Relaxed surfaces of Na4CuSc2ZrIn3S12 (C2/m)

Miller indices refer to the conventional cell with roughly a = 13.0 Å, b = 7.5 Å, c = 19.6 Å, beta = 102.8°. A slab's termination, or an adsorbate's site, needn't be the most stable one. Unless it was free, the lattice is the bulk crystal's, which may come from another functional.

A (001) slab with CO added as an adsorbate (1 C, 2 Cu, 6 In, 8 Na, 1 O, 24 S, 4 Sc and 2 Zr atoms), relaxed in r2SCAN+rVV10 with the first 25 atoms held:
48
Lattice="7.5245 0 0 3.7204 6.5404 0 0 0 32.8413" pbc="T T F"
Cu 1.967 1.144 6.568
S 0.101 0.059 7.147
S 3.855 0.082 7.105
S 1.977 3.311 7.105
S 5.736 3.336 7.185
Zr 3.88 2.257 8.423
Sc 7.604 2.244 8.537
Sc 5.71 5.5 8.537
In 9.501 5.526 8.67
S 2.004 1.166 10.003
S 5.728 1.202 10.043
S 3.877 4.385 10.043
S 7.606 4.424 10.02
Na 0.126 0.073 11.841
Na 3.859 0.069 11.843
Na 1.968 3.32 11.843
Na 5.747 3.343 11.896
S 3.856 2.243 13.698
S 7.622 2.243 13.697
S 5.718 5.516 13.697
S 9.48 5.514 13.693
In 1.983 1.154 15.171
In 5.746 1.154 15.171
In 3.844 4.424 15.171
In 7.606 4.424 15.171
S 0.11 0.064 16.643
S 3.869 0.065 16.645
S 1.97 3.331 16.645
S 5.733 3.334 16.648
Na 3.848 2.239 18.498
Na 7.633 2.239 18.5
Na 5.721 5.527 18.5
Na 9.457 5.502 18.45
S 1.974 1.148 20.341
S 5.768 1.103 20.292
S 7.592 4.416 20.34
S 3.808 4.471 20.291
In 5.691 3.311 21.68
Sc 3.892 0.074 21.808
Sc 1.987 3.347 21.809
Zr 0.119 0.069 21.909
S 9.494 5.522 23.15
S 3.85 2.24 23.179
S 7.662 2.221 23.224
S 5.719 5.564 23.224
Cu 1.968 1.147 24.164
C 2.118 1.227 25.994
O 2.229 1.284 27.118

A (001) slab (2 Cu, 6 In, 8 Na, 24 S, 4 Sc and 2 Zr atoms), relaxed in r2SCAN+rVV10 with the first 25 atoms held:
46
Lattice="7.5245 0 0 3.7204 6.5404 0 0 0 32.8413" pbc="T T F"
Cu 1.967 1.144 6.568
S 0.101 0.059 7.147
S 3.855 0.082 7.105
S 1.977 3.311 7.105
S 5.736 3.336 7.185
Zr 3.88 2.257 8.423
Sc 7.604 2.244 8.537
Sc 5.71 5.5 8.537
In 9.501 5.526 8.67
S 2.004 1.166 10.003
S 5.728 1.202 10.043
S 3.877 4.385 10.043
S 7.606 4.424 10.02
Na 0.126 0.073 11.841
Na 3.859 0.069 11.843
Na 1.968 3.32 11.843
Na 5.747 3.343 11.896
S 3.856 2.243 13.698
S 7.622 2.243 13.697
S 5.718 5.516 13.697
S 9.48 5.514 13.693
In 1.983 1.154 15.171
In 5.746 1.154 15.171
In 3.844 4.424 15.171
In 7.606 4.424 15.171
S 0.111 0.064 16.643
S 3.87 0.065 16.645
S 1.97 3.332 16.645
S 5.732 3.334 16.649
Na 9.465 5.506 18.448
Na 3.843 2.235 18.501
Na 7.634 2.239 18.498
Na 5.721 5.529 18.498
S 1.966 1.144 20.337
S 5.767 1.108 20.298
S 7.605 4.424 20.319
S 3.814 4.465 20.298
In 5.715 3.324 21.68
Sc 3.89 0.065 21.802
Sc 1.979 3.349 21.802
Zr 0.085 0.049 21.911
S 3.867 2.249 23.191
S 7.641 2.227 23.233
S 5.714 5.541 23.234
S 9.479 5.513 23.155
Cu 1.999 1.163 23.773

A (001) slab (2 Cu, 6 In, 8 Na, 24 S, 4 Sc and 2 Zr atoms), relaxed in HSE06+D4 with the first 25 atoms held:
46
Lattice="7.5245 0 0 3.7204 6.5404 0 0 0 32.8413" pbc="T T F"
Cu 1.967 1.144 6.568
S 0.101 0.059 7.147
S 3.855 0.082 7.105
S 1.977 3.311 7.105
S 5.736 3.336 7.185
Zr 3.88 2.257 8.423
Sc 7.604 2.244 8.537
Sc 5.71 5.5 8.537
In 9.501 5.526 8.67
S 2.004 1.166 10.003
S 5.728 1.202 10.043
S 3.877 4.385 10.043
S 7.606 4.424 10.02
Na 0.126 0.073 11.841
Na 3.859 0.069 11.843
Na 1.968 3.32 11.843
Na 5.747 3.343 11.896
S 3.856 2.243 13.698
S 7.622 2.243 13.697
S 5.718 5.516 13.697
S 9.48 5.514 13.693
In 1.983 1.154 15.171
In 5.746 1.154 15.171
In 3.844 4.424 15.171
In 7.606 4.424 15.171
S 0.111 0.064 16.62
S 3.87 0.065 16.624
S 1.97 3.332 16.624
S 5.732 3.334 16.627
Na 9.464 5.505 18.413
Na 3.841 2.234 18.466
Na 7.635 2.236 18.464
Na 5.719 5.531 18.464
S 5.77 1.106 20.248
S 3.814 4.468 20.248
S 1.964 1.142 20.293
S 7.597 4.418 20.278
In 5.708 3.32 21.606
Sc 3.892 0.069 21.739
Sc 1.984 3.35 21.739
Zr 0.093 0.054 21.864
S 7.638 2.226 23.147
S 3.88 2.257 23.102
S 5.712 5.538 23.147
S 9.481 5.514 23.078
Cu 2.008 1.168 23.766

A (001) slab with CO added as an adsorbate (1 C, 2 Cu, 6 In, 8 Na, 1 O, 24 S, 4 Sc and 2 Zr atoms), relaxed in HSE06+D4 with the first 25 atoms held:
48
Lattice="7.5245 0 0 3.7204 6.5404 0 0 0 32.8413" pbc="T T F"
Cu 1.967 1.144 6.568
S 0.101 0.059 7.147
S 3.855 0.082 7.105
S 1.977 3.311 7.105
S 5.736 3.336 7.185
Zr 3.88 2.257 8.423
Sc 7.604 2.244 8.537
Sc 5.71 5.5 8.537
In 9.501 5.526 8.67
S 2.004 1.166 10.003
S 5.728 1.202 10.043
S 3.877 4.385 10.043
S 7.606 4.424 10.02
Na 0.126 0.073 11.841
Na 3.859 0.069 11.843
Na 1.968 3.32 11.843
Na 5.747 3.343 11.896
S 3.856 2.243 13.698
S 7.622 2.243 13.697
S 5.718 5.516 13.697
S 9.48 5.514 13.693
In 1.983 1.154 15.171
In 5.746 1.154 15.171
In 3.844 4.424 15.171
In 7.606 4.424 15.171
S 0.111 0.064 16.621
S 3.87 0.065 16.625
S 1.97 3.332 16.625
S 5.733 3.334 16.626
Na 9.458 5.501 18.415
Na 3.849 2.239 18.461
Na 7.635 2.24 18.465
Na 5.722 5.529 18.465
S 5.775 1.101 20.238
S 3.812 4.476 20.238
S 1.975 1.149 20.288
S 7.581 4.41 20.295
In 5.686 3.308 21.613
Sc 3.894 0.076 21.737
Sc 1.991 3.347 21.737
Zr 0.12 0.07 21.846
S 3.864 2.248 23.084
S 7.665 2.221 23.135
S 9.498 5.525 23.068
S 5.72 5.565 23.135
Cu 1.955 1.138 24.118
C 2.19 1.274 25.963
O 2.353 1.368 27.071
